Relaxed point defects in ZnSe (F-43m)

Each is one defect in a periodic cell, named by the atoms that it adds and removes. Nearby atoms may have rearranged, and its site needn't be the most stable one. Unless it was free, the lattice is the bulk crystal's, which may come from another functional.

One interstitial Ni atom (NiSe27Zn27, charge +2, atomic moments summing to 1.9 μB), loosely relaxed in HSE06:
55
Lattice="-8.4991 0 8.4991 0 8.4991 8.4991 -8.4991 8.4991 0" pbc="T T T"
Zn -2.811 2.812 0.001
Zn -5.69 5.692 0.008
Zn -8.498 8.498 0.001
Zn -2.807 0.004 2.807
Zn -5.658 2.844 2.844
Zn -8.494 5.693 2.812
Zn -2.841 5.658 2.844
Se -7.071 7.069 4.247
Se -9.923 9.917 4.245
Se -4.247 4.244 4.252
Zn -8.498 8.5 5.613
Zn -5.693 0.006 5.695
Zn -8.5 2.81 5.69
Zn -2.841 2.844 5.658
Zn -5.658 5.657 5.658
Zn -0.004 5.693 5.694
Zn -11.202 5.798 5.794
Zn -5.797 11.208 5.801
Se -7.075 4.236 7.077
Se -4.243 7.07 7.073
Se -12.751 9.917 7.078
Se -9.924 12.748 7.079
Se -9.846 7.143 7.155
Se -7.144 9.841 7.15
Zn -5.69 2.811 8.5
Zn -8.501 5.607 8.5
Zn -2.809 5.695 8.495
Zn -11.388 8.5 8.504
Zn -5.609 8.5 8.5
Zn -8.5 11.383 8.501
Se -7.156 7.147 9.846
Se -9.921 4.235 9.928
Se -12.755 7.069 9.93
Se -9.854 9.847 9.856
Se -15.586 9.906 9.913
Se -4.244 9.918 9.927
Se -7.075 12.747 9.927
Se -9.909 15.578 9.914
Se -12.748 12.74 10.001
Zn -5.794 5.803 11.199
Zn -11.203 11.212 11.206
Zn -14.188 8.504 11.312
Zn -16.995 11.31 11.311
Zn -8.504 8.502 11.389
Se -9.924 7.068 12.758
Se -7.074 9.916 12.755
Se -12.749 9.996 12.753
Se -15.492 12.744 12.751
Se -9.997 12.74 12.754
Ni -12.76 12.752 12.751
Se -12.75 15.488 12.753
Zn -11.309 8.505 14.188
Se -12.747 12.741 15.5
Se -9.91 9.907 15.591
Se -15.582 15.577 15.588

One interstitial Ni atom (NiSe27Zn27, charge +1, atomic moments summing to 1 μB), relaxed in HSE06:
55
Lattice="-8.4991 0 8.4991 0 8.4991 8.4991 -8.4991 8.4991 0" pbc="T T T"
Zn -2.757 2.753 0.023
Zn -5.697 5.672 0.044
Zn -2.747 0.04 2.724
Zn -0.041 2.755 2.733
Zn -2.856 5.658 2.836
Zn -5.678 8.469 2.826
Se -4.259 4.229 4.24
Se -7.091 7.057 4.244
Se -9.913 9.903 4.241
Zn -11.21 5.701 5.649
Zn -8.502 8.474 5.644
Zn -5.69 0.044 5.669
Zn -2.85 2.829 5.652
Zn -5.674 5.652 5.655
Zn -0.062 5.673 5.677
Zn -2.846 8.47 5.658
Zn -5.707 11.162 5.675
Se -7.088 4.232 7.068
Se -9.912 7.09 7.104
Se -4.259 7.058 7.074
Se -12.749 9.907 7.078
Se -7.124 9.873 7.108
Se -9.929 12.718 7.076
Zn -5.673 2.827 8.476
Zn -8.494 5.643 8.476
Zn -2.845 5.647 8.475
Zn -11.355 8.508 8.508
Zn -5.664 8.47 8.482
Zn -8.532 11.327 8.512
Se -9.924 4.249 9.904
Se -12.75 7.069 9.912
Se -7.121 7.089 9.898
Se -15.568 9.876 9.884
Se -9.947 9.912 9.93
Se -4.263 9.901 9.894
Se -12.752 12.727 9.894
Se -7.095 12.718 9.912
Se -9.9 15.539 9.88
Zn -5.672 5.692 11.198
Zn -8.528 8.507 11.337
Zn -11.358 11.332 11.34
Zn -5.673 11.329 11.329
Zn -8.493 14.148 11.324
Se -9.931 7.067 12.732
Se -12.754 9.872 12.735
Se -7.096 9.909 12.731
Se -15.652 12.713 12.737
Se -9.909 12.728 12.734
Se -12.737 15.642 12.72
Ni -13.74 13.706 13.735
Zn -8.497 11.325 14.154
Se -9.904 9.875 15.554
Se -12.754 12.712 15.635
Se -15.571 15.553 15.556
Zn -16.99 16.973 16.973

One interstitial Ni atom (NiSe27Zn27, charge +3, atomic moments summing to 1 μB), loosely relaxed in HSE06:
55
Lattice="-8.4991 0 8.4991 0 8.4991 8.4991 -8.4991 8.4991 0" pbc="T T T"
Zn -0.128 0.132 0.127
Zn -2.765 2.781 0.095
Zn -5.703 5.696 0.158
Zn -2.732 0.131 2.731
Zn -0.1 2.778 2.761
Zn -5.679 2.862 2.867
Zn -8.491 5.677 2.867
Zn -2.868 5.683 2.869
Zn -5.68 8.5 2.868
Se -4.265 4.249 4.269
Se -7.088 7.075 4.27
Se -9.921 9.92 4.294
Zn -5.68 0.154 5.68
Zn -8.491 2.862 5.679
Zn -2.866 2.86 5.683
Zn -11.2 5.695 5.656
Zn -5.677 5.679 5.681
Zn -0.165 5.69 5.698
Zn -8.49 8.499 5.679
Zn -2.866 8.5 5.682
Zn -5.682 11.236 5.676
Se -7.09 4.249 7.094
Se -9.91 7.101 7.114
Se -4.265 7.076 7.093
Se -12.74 9.927 7.119
Se -7.106 9.905 7.109
Se -9.947 12.724 7.117
Zn -5.677 2.861 8.493
Zn -8.49 5.683 8.49
Zn -2.864 5.677 8.493
Zn -11.334 8.525 8.524
Zn -5.676 8.5 8.491
Zn -8.518 11.341 8.521
Se -9.928 4.29 9.93
Se -12.744 7.101 9.948
Se -7.113 7.103 9.911
Se -15.564 9.921 9.937
Se -9.928 9.917 9.929
Se -4.291 9.92 9.925
Se -12.739 12.724 9.908
Se -9.926 15.549 9.931
Se -7.113 12.726 9.95
Zn -5.658 5.691 11.193
Zn -8.523 8.528 11.334
Zn -11.337 11.341 11.339
Se -9.946 7.103 12.744
Se -7.116 9.928 12.741
Se -9.908 12.725 12.745
Se -12.748 9.905 12.751
Se -15.602 12.766 12.753
Se -12.781 15.567 12.778
Ni -14.173 14.152 14.182
Se -9.932 9.921 15.566
Se -12.741 12.753 15.617
Se -15.579 15.565 15.575
